Relaxed structures from a DFT study of the ligand transfer F* + AlCl3 → Cl* + AlFCl2, which hands Cl to a top Al atom (originally bonded to 3 O and 3 F) on fluorinated α-Al2O3(0001), with 15.3 F per nm²

They can include metastable forms and reference structures, such as a clean host or a free molecule. Learned potentials proposed many of the starting structures, and made any amorphous part.

A slab (Al43Cl3F42O42), relaxed in r2SCAN+rVV10 with the first 28 atoms held:
130
Lattice="12.5758 0 0 -6.2879 10.891 0 0 0 22.5" pbc="T T F"
F 10.91 0.639 6
F 1.387 1.123 6
F 3.873 1.349 6
F 6.419 2.195 6
F 9.472 2.679 6
F -0.618 2.905 6
F 1.928 3.751 6
F 4.981 4.235 6
F 7.466 4.461 6
F -2.563 5.307 6
F 0.489 5.791 6
F 2.975 6.017 6
F 5.521 6.863 6
F -4.002 7.347 6
F -1.516 7.573 6
F 1.03 8.419 6
F 4.082 8.903 6
F 6.568 9.129 6
F -3.462 9.975 6
F -0.409 10.459 6
F 2.077 10.684 6
Al 5.391 1.038 6.824
Al 0.899 2.593 6.824
Al 8.984 4.149 6.824
Al 4.492 5.705 6.824
Al 0.001 7.261 6.824
Al -4.491 8.817 6.824
Al 3.594 10.373 6.824
Al 2.696 0.519 7.153
Al 10.78 2.075 7.152
Al 6.288 3.63 7.154
Al 1.797 5.186 7.153
Al -2.693 6.742 7.152
Al 5.39 8.298 7.152
Al 0.899 9.854 7.152
O 4.28 0.076 8.065
O 6.778 0.556 8.065
O 9.604 0.924 8.065
O -0.212 1.632 8.065
O 2.286 2.112 8.066
O 5.113 2.48 8.065
O 7.873 3.188 8.065
O 10.371 3.668 8.065
O 0.622 4.035 8.066
O 3.382 4.744 8.066
O 5.879 5.226 8.069
O 8.708 5.593 8.066
O -1.109 6.299 8.065
O 1.389 6.779 8.065
O 4.218 7.147 8.069
O 6.974 7.854 8.067
O -3.104 8.334 8.067
O -0.276 8.703 8.064
O 2.483 9.412 8.063
O 4.983 9.891 8.066
O -4.769 10.258 8.067
Al 0 0.003 8.881
Al 8.084 1.556 8.882
Al 3.594 3.111 8.883
Al -0.897 4.667 8.883
Al 7.191 6.222 8.879
Al 2.694 7.78 8.879
Al -1.794 9.335 8.882
Al 5.39 1.036 9.425
Al 0.899 2.593 9.426
Al 8.985 4.146 9.425
Al 4.492 5.704 9.428
Al 0 7.259 9.425
Al -4.488 8.817 9.424
Al 3.591 10.376 9.422
O 8.361 0.112 10.24
O 11.19 0.479 10.241
O 1.111 0.957 10.24
O 3.87 1.669 10.239
O 6.697 2.037 10.24
O 9.197 2.515 10.24
O -0.621 3.222 10.242
O 2.206 3.593 10.242
O 4.706 4.073 10.243
O 7.46 4.779 10.235
O -2.284 5.149 10.238
O 0.215 5.627 10.241
O 2.971 6.336 10.241
O -1.52 7.891 10.239
O 1.305 8.261 10.24
O 3.8 8.741 10.23
O 6.567 9.437 10.248
O -3.182 9.818 10.238
O -0.684 10.295 10.239
O 5.803 6.712 10.26
O 8.291 7.189 10.252
Al 5.373 8.302 11.141
Al 2.698 0.518 11.161
Al 10.78 2.073 11.165
Al 6.288 3.624 11.163
Al 1.797 5.184 11.165
Al -2.69 6.74 11.162
Al 0.898 9.854 11.163
Al 0.002 0 11.48
Al 8.086 1.554 11.479
Al 3.593 3.111 11.481
Al -0.897 4.666 11.479
Al 7.191 6.211 11.475
Al 2.686 7.778 11.475
Al -1.796 9.335 11.477
F 7.054 0.4 12.308
F 9.602 1.238 12.308
F -0.485 1.465 12.312
F 2.561 1.953 12.307
F 5.109 2.793 12.308
F 7.601 3.024 12.307
F -1.928 3.512 12.309
F 0.618 4.351 12.309
F 3.109 4.581 12.31
F 6.162 5.063 12.308
F 8.708 5.887 12.289
F -1.381 6.137 12.308
F 1.664 6.623 12.31
F 4.211 7.468 12.29
F -2.832 8.179 12.3
F -0.281 9.018 12.307
F 2.211 9.249 12.306
F 5.248 9.724 12.288
F -4.768 10.565 12.3
F -2.28 10.805 12.306
F 6.698 7.667 12.397
Al 6.694 7.84 14.974
Cl 5.104 6.523 15.156
Cl -3.954 7.106 15.171
Cl 6.381 9.882 15.177

A slab (Al42ClF41O42), relaxed in r2SCAN+rVV10 with the first 28 atoms held:
126
Lattice="12.5758 0 0 -6.2879 10.891 0 0 0 22.5" pbc="T T F"
F 10.91 0.639 6
F 1.387 1.123 6
F 3.873 1.349 6
F 6.419 2.195 6
F 9.472 2.679 6
F -0.618 2.905 6
F 1.928 3.751 6
F 4.981 4.235 6
F 7.466 4.461 6
F -2.563 5.307 6
F 0.489 5.791 6
F 2.975 6.017 6
F 5.521 6.863 6
F -4.002 7.347 6
F -1.516 7.573 6
F 1.03 8.419 6
F 4.082 8.903 6
F 6.568 9.129 6
F -3.462 9.975 6
F -0.409 10.459 6
F 2.077 10.684 6
Al 5.391 1.038 6.824
Al 0.899 2.593 6.824
Al 8.984 4.149 6.824
Al 4.492 5.705 6.824
Al 0.001 7.261 6.824
Al -4.491 8.817 6.824
Al 3.594 10.373 6.824
Al 6.29 3.635 7.148
Al 1.801 5.189 7.145
Al -2.699 6.742 7.148
Al 0.897 9.85 7.146
Al 2.671 0.509 7.16
Al 10.799 2.057 7.161
Al 5.396 8.32 7.166
O 9.572 0.93 8.04
O 2.314 2.134 8.043
O 6.981 7.827 8.041
O 4.28 0.079 8.071
O 6.77 0.549 8.072
O -0.202 1.636 8.089
O 5.127 2.483 8.065
O 7.876 3.187 8.077
O 10.371 3.658 8.083
O 0.634 4.052 8.055
O 3.387 4.755 8.064
O 5.881 5.217 8.069
O 8.71 5.58 8.07
O -1.112 6.303 8.068
O 1.385 6.786 8.07
O 4.216 7.149 8.073
O -3.099 8.321 8.06
O -0.282 8.708 8.075
O 2.465 9.41 8.07
O 4.967 9.896 8.088
O -4.775 10.25 8.081
Al 8.08 1.548 8.856
Al 3.611 3.131 8.865
Al -0.883 4.673 8.861
Al 7.186 6.219 8.878
Al 2.698 7.781 8.877
Al -1.817 9.329 8.87
Al 6.283 10.877 9.134
Al 5.398 1.036 9.407
Al 0.94 2.58 9.385
Al 8.981 4.145 9.428
Al 4.496 5.717 9.429
Al -0.008 7.269 9.429
Al -4.531 8.807 9.404
Al 3.587 10.371 9.399
O 11.088 0.504 10.202
O 1.153 1.005 10.208
O 3.897 1.688 10.221
O 6.697 2.043 10.24
O -0.564 3.256 10.211
O 2.22 3.609 10.232
O -2.285 5.136 10.249
O 2.967 6.34 10.243
O 5.8 6.703 10.248
O 8.299 7.168 10.235
O 6.575 9.382 10.219
O -3.21 9.812 10.219
O 8.339 0.105 10.259
O 9.21 2.492 10.288
O 4.707 4.082 10.25
O 7.465 4.767 10.254
O 0.209 5.642 10.252
O -1.531 7.895 10.255
O 1.289 8.266 10.266
O 3.791 8.752 10.255
O -0.72 10.315 10.276
Al 10.901 2.074 10.949
Al 2.666 0.571 10.971
Al 5.427 8.374 11.123
Al 6.284 3.639 11.166
Al 1.794 5.188 11.156
Al -2.712 6.73 11.157
Al 0.864 9.843 11.17
Al 8.054 1.542 11.442
Al 3.578 3.108 11.472
Al -0.905 4.668 11.47
Al 7.166 6.244 11.475
Al 2.709 7.777 11.471
Al -1.859 9.342 11.474
F -1.919 3.42 12.238
F 7.049 0.403 12.327
F 2.519 1.912 12.256
F 5.096 2.789 12.311
F 7.61 2.986 12.327
F 0.602 4.351 12.313
F 3.089 4.56 12.327
F 6.167 5.062 12.325
F 8.679 5.909 12.315
F -1.413 6.108 12.331
F 1.68 6.623 12.319
F 4.228 7.478 12.294
F 6.689 7.724 12.318
F -2.854 8.161 12.313
F -0.345 9.069 12.342
F 2.198 9.245 12.338
F -2.572 10.738 12.319
F -0.607 1.423 12.441
F 9.552 1.041 12.485
F 5.095 9.73 12.458
Al 10.975 0.279 13.234
Cl 10.857 0.216 15.279
